Relaxed surfaces of Pt3In3Sn4 (Im-3m)

Miller indices refer to the conventional cell with roughly a = 9.5 Å. A slab's termination, or an adsorbate's site, needn't be the most stable one. Unless it was free, the lattice is the bulk crystal's, which may come from another functional.

A (111) slab (24 In, 24 Pt and 32 Sn atoms), relaxed in r2SCAN:
80
Lattice="13.5182 0 0 6.7591 11.7071 0 0 0 25.3365" pbc="T T F"
Sn 0 0 7.308
Sn 13.518 5.458 7.819
Sn 11.485 8.978 7.819
Sn 15.551 8.978 7.819
Pt 2.32 1.339 8.386
Pt 11.198 1.339 8.386
Pt 6.759 9.029 8.386
In 5.001 0.774 8.521
In 8.517 0.774 8.521
In 3.17 3.944 8.521
In 10.348 3.944 8.521
In 4.929 6.989 8.521
In 8.589 6.989 8.521
Sn 13.518 2.689 8.918
Sn 9.088 10.363 8.918
Sn 17.949 10.363 8.918
Pt 11.266 6.505 9.136
Pt 15.77 6.505 9.136
Pt 13.518 10.405 9.136
Sn 6.759 3.902 9.48
Sn 13.518 7.805 9.854
Pt 6.759 1.236 10.879
Pt 4.45 5.236 10.879
Pt 9.068 5.236 10.879
Sn 2.233 1.289 11
Sn 11.285 1.289 11
Sn 6.759 9.128 11
In 11.855 4.848 11.267
In 15.182 4.848 11.267
In 10.126 7.843 11.267
In 16.91 7.843 11.267
In 11.789 10.724 11.267
In 15.247 10.724 11.267
Sn 4.627 2.671 11.656
Sn 8.891 2.671 11.656
Sn 6.759 6.364 11.656
Pt 13.518 2.615 11.802
Pt 9.024 10.399 11.802
Pt 18.012 10.399 11.802
Sn 13.518 7.805 12.624
Sn 0 0 12.713
Pt 13.518 5.19 13.535
Pt 11.253 9.112 13.535
Pt 15.783 9.112 13.535
Sn 6.759 1.44 13.68
Sn 4.627 5.133 13.68
Sn 8.891 5.133 13.68
In 11.855 2.957 14.07
In 15.182 2.957 14.07
In 8.488 8.788 14.07
In 18.548 8.788 14.07
In 10.151 11.669 14.07
In 16.885 11.669 14.07
Sn 11.285 6.515 14.337
Sn 15.751 6.515 14.337
Sn 13.518 10.383 14.337
Pt 4.45 2.569 14.458
Pt 9.068 2.569 14.458
Pt 6.759 6.569 14.458
Sn 0 0 15.482
Sn 6.759 3.902 15.856
Pt 2.252 1.3 16.2
Pt 11.266 1.3 16.2
Pt 6.759 9.107 16.2
Sn 13.518 5.116 16.419
Sn 11.19 9.149 16.419
Sn 15.847 9.149 16.419
In 4.929 0.815 16.816
In 8.589 0.815 16.816
In 3.17 3.861 16.816
In 10.348 3.861 16.816
In 5.001 7.031 16.816
In 8.517 7.031 16.816
Pt 11.198 6.465 16.951
Pt 15.838 6.465 16.951
Pt 13.518 10.483 16.951
Sn 13.518 2.347 17.518
Sn 8.792 10.534 17.518
Sn 18.245 10.534 17.518
Sn 13.518 7.805 18.029

A (111) slab (24 In, 24 Pt and 32 Sn atoms), relaxed in r2SCAN with the first 32 atoms held:
80
Lattice="13.5182 0 0 6.7591 11.7071 0 0 0 24.4872" pbc="T T F"
In 5.069 0.976 10.398
In 8.449 0.976 10.398
In 3.38 3.902 10.398
In 10.139 3.902 10.398
In 5.069 6.829 10.398
In 8.449 6.829 10.398
Sn 13.518 2.582 10.865
Pt 11.254 6.498 10.867
Pt 15.782 6.498 10.867
Sn 8.995 10.416 10.865
Pt 13.518 10.419 10.867
Sn 18.041 10.416 10.865
Sn 6.759 3.902 11.798
Sn 13.518 7.805 11.757
Sn 2.236 1.291 12.691
Pt 6.759 1.288 12.689
Sn 11.282 1.291 12.691
Pt 4.495 5.209 12.689
Pt 9.023 5.209 12.689
Sn 6.759 9.125 12.691
In 11.828 4.878 13.158
In 15.208 4.878 13.158
In 10.139 7.805 13.158
In 16.898 7.805 13.158
In 11.828 10.731 13.158
In 15.208 10.731 13.158
Sn 4.523 2.611 13.624
Sn 8.995 2.611 13.624
Pt 13.518 2.614 13.626
Sn 6.759 6.485 13.624
Pt 9.023 10.4 13.626
Pt 18.013 10.4 13.626
Sn 6.759 1.402 7.192
Sn 4.594 5.152 7.192
Sn 8.924 5.152 7.192
Pt 13.518 4.926 7.498
Pt 11.025 9.244 7.498
Pt 16.011 9.244 7.498
In 3.511 0.099 7.632
In 10.007 0.099 7.632
In 1.841 2.991 7.632
In 11.677 2.991 7.632
In 5.089 8.617 7.632
In 8.429 8.617 7.632
Sn 11.468 6.621 7.838
Sn 15.568 6.621 7.838
Sn 13.518 10.172 7.838
Pt 4.522 2.611 8.256
Pt 8.996 2.611 8.256
Pt 6.759 6.486 8.256
Sn 0 0 8.718
Sn 6.759 3.902 9.024
Pt 2.27 1.311 9.993
Pt 11.248 1.311 9.993
Pt 6.759 9.086 9.993
Sn 13.518 5.27 10.06
Sn 11.323 9.072 10.06
Sn 15.713 9.072 10.06
Sn 13.518 7.805 14.547
Sn 0 0 14.568
Pt 13.518 5.191 15.306
Pt 11.255 9.111 15.306
Pt 15.781 9.111 15.306
Sn 6.759 1.202 15.614
Sn 4.42 5.253 15.614
Sn 9.098 5.253 15.614
In 11.864 2.973 16.078
In 15.172 2.973 16.078
In 8.507 8.788 16.078
In 18.53 8.788 16.078
In 10.16 11.653 16.078
In 16.876 11.653 16.078
Pt 4.425 2.555 16.192
Pt 9.093 2.555 16.192
Pt 6.759 6.598 16.192
Sn 11.518 6.65 16.617
Sn 15.518 6.65 16.617
Sn 13.518 10.114 16.617
Sn 6.759 3.902 17.226
Sn 0 0 17.378

A (211) slab (18 In, 18 Pt and 24 Sn atoms), relaxed in r2SCAN with the first 20 atoms held:
60
Lattice="8.2782 0 0 0 13.5182 0 0 0 25.0715" pbc="T T F"
In 4.139 3.38 11.072
Sn 2.739 6.759 11.072
Sn 5.539 6.759 11.072
In 4.139 10.139 11.072
In 6.898 1.69 12.048
In 6.898 11.828 12.048
Pt 0.911 0 12.36
Sn 3.672 0 12.392
Sn 0.913 4.523 12.363
Pt 6.43 4.495 12.379
Sn 0.913 8.995 12.363
Pt 6.43 9.023 12.379
Sn 1.846 2.236 13.684
Pt 4.608 2.264 13.668
Pt 1.849 6.759 13.687
Sn 7.365 6.759 13.655
Sn 1.846 11.282 13.684
Pt 4.608 11.254 13.668
In 4.139 5.069 13.999
In 4.139 8.449 13.999
In 1.451 3.36 7.019
In 1.451 10.158 7.019
Sn 2.859 0 7.156
Sn 8.031 0 7.187
Sn 6.297 2.145 8.158
In 4.226 5.001 8.205
Sn 0.913 6.759 8.202
In 4.226 8.518 8.205
Sn 6.297 11.374 8.158
Pt 3.617 2.221 8.639
Pt 6.324 6.759 8.608
Pt 3.617 11.297 8.639
Sn 7.426 4.472 9.611
Sn 7.426 9.046 9.611
Sn 4.644 0 9.78
Pt 1.897 4.465 9.833
Pt 1.897 9.053 9.833
Pt 7.346 0 9.922
In 1.289 1.667 9.98
In 1.289 11.852 9.98
In 6.904 3.305 14.822
In 6.904 10.213 14.822
Sn 5.53 0 14.868
Sn 0.123 0 15.046
Pt 3.755 6.759 16.131
Pt 0.88 2.299 16.208
Pt 0.88 11.22 16.208
In 1.544 5.078 16.341
In 1.544 8.44 16.341
Sn 3.648 2.306 16.405
Sn 6.588 6.759 16.434
Sn 3.648 11.212 16.405
Pt 7.318 4.342 17.163
Pt 7.318 9.177 17.163
Pt 4.751 0 17.357
Sn 1.941 0 17.751
In 6.852 1.73 17.795
Sn 4.709 4.739 17.777
Sn 4.709 8.779 17.777
In 6.852 11.788 17.795

A (110) slab (12 In, 12 Pt and 16 Sn atoms), relaxed in r2SCAN:
40
Lattice="8.2782 0 0 -2.7594 7.8047 0 0 0 27.8582" pbc="T T F"
In 4.139 0 7.44
Sn 1.706 2.653 8.027
Sn 3.813 5.152 8.027
Pt 4.461 2.46 8.466
Pt 1.058 5.344 8.466
In 6.934 1.12 8.854
In -1.415 6.685 8.854
Sn 0.054 3.891 10.481
Sn 5.465 3.913 10.481
Pt 0.848 1.271 10.625
Sn 3.531 1.288 10.622
Sn 1.988 6.516 10.622
Pt 4.671 6.534 10.625
In 6.875 1.003 12.232
In -1.356 6.802 12.232
Sn 1.821 2.641 12.804
Pt 4.615 2.598 12.827
Pt 0.904 5.207 12.827
Sn 3.698 5.164 12.804
In -1.38 3.902 13.908
In 4.139 0 13.95
Pt 6.423 1.304 15.031
Pt -0.904 6.5 15.031
Sn 0.939 1.262 15.054
Sn 4.58 6.543 15.054
In 4.163 2.899 15.627
In 1.356 4.905 15.627
Sn -0.772 2.614 17.236
Pt 1.912 2.632 17.233
Pt 3.607 5.173 17.233
Sn 6.291 5.191 17.236
Sn 2.705 0.011 17.378
Sn 2.814 7.794 17.378
In 4.104 2.783 19.004
In 1.415 5.022 19.004
Pt 6.576 1.442 19.392
Pt -1.058 6.363 19.392
Sn 1.054 1.25 19.831
Sn 4.465 6.555 19.831
In -1.38 3.902 20.418

A (321) slab (24 In, 24 Pt and 32 Sn atoms), relaxed in r2SCAN:
80
Lattice="8.2782 0 0 -2.7594 20.6494 0 0 0 23.7326" pbc="T T F"
Sn 0.892 15.03 6.891
Sn 1.79 8.301 7.182
In 6.923 2.588 7.259
In -1.279 17.928 7.501
Pt 4.459 8.516 7.642
Pt -1.708 15.201 7.573
Sn -0.815 12.649 7.695
Sn 3.628 19.645 7.77
Sn 0.154 5.754 7.897
Sn 5.371 6 7.947
In 3.825 11.084 7.999
In 1.506 0.765 8.13
In 4.016 14.506 8.128
Pt 1.827 12.889 8.333
Pt 0.794 19.612 8.273
In 6.931 9.161 8.518
Sn 3.608 3.664 8.577
Sn 1.907 17.175 8.737
Pt 4.687 17.146 8.908
Pt 0.888 3.371 9.051
Sn 4.67 1.053 9.588
Pt 7.432 1.062 9.776
Pt 0.831 7.844 9.828
Sn 3.534 7.832 9.946
In 1.191 10.677 9.856
In -1.363 15.835 10.072
Sn 6.35 12.294 10.403
Sn 5.461 19.218 10.434
In 6.801 3.722 10.471
Sn 1.831 5.37 10.567
In 1.392 14.084 10.639
Pt 4.593 5.427 10.658
Pt 3.554 12.27 10.698
Sn 0.047 19.145 10.768
In 1.468 1.801 11.237
In 6.858 6.986 11.196
Pt 0.969 16.727 11.438
Sn 3.686 16.766 11.405
Pt -0.967 9.781 11.482
Sn 4.626 9.922 11.499
Sn 6.412 0.403 12.233
Pt 3.727 0.543 12.251
Pt -0.969 14.247 12.294
Sn 4.593 14.208 12.327
In 4.179 3.339 12.536
In 1.292 8.523 12.496
Sn -0.047 11.829 12.965
Pt 4.725 18.705 13.034
Pt 6.445 4.897 13.074
In -1.392 16.89 13.094
Sn 0.928 4.955 13.165
In 4.237 6.603 13.262
Sn 2.817 11.756 13.298
Sn 1.928 18.68 13.33
In 1.363 15.14 13.661
Sn 7.504 2.492 13.787
Pt 1.929 2.481 13.905
In -1.191 20.297 13.877
Pt 3.606 9.262 13.957
Sn 6.367 9.272 14.144
Pt 1.872 6.953 14.682
Pt 3.591 13.828 14.824
Sn 6.371 13.799 14.996
In 4.107 1.163 15.215
Sn -0.848 6.661 15.155
Pt -1.827 18.085 15.4
Pt -0.794 11.362 15.459
In 1.253 9.56 15.602
In 4.262 16.468 15.605
In 4.453 19.89 15.733
Sn 5.667 4.325 15.786
Sn 2.606 4.57 15.836
Sn 4.65 11.329 15.963
Sn 0.815 18.325 16.037
Pt 6.579 1.808 16.09
In 1.279 13.046 16.231
Pt 1.708 15.773 16.159
In 4.114 7.737 16.474
Sn 0.97 2.024 16.55
Sn -0.892 15.944 16.841
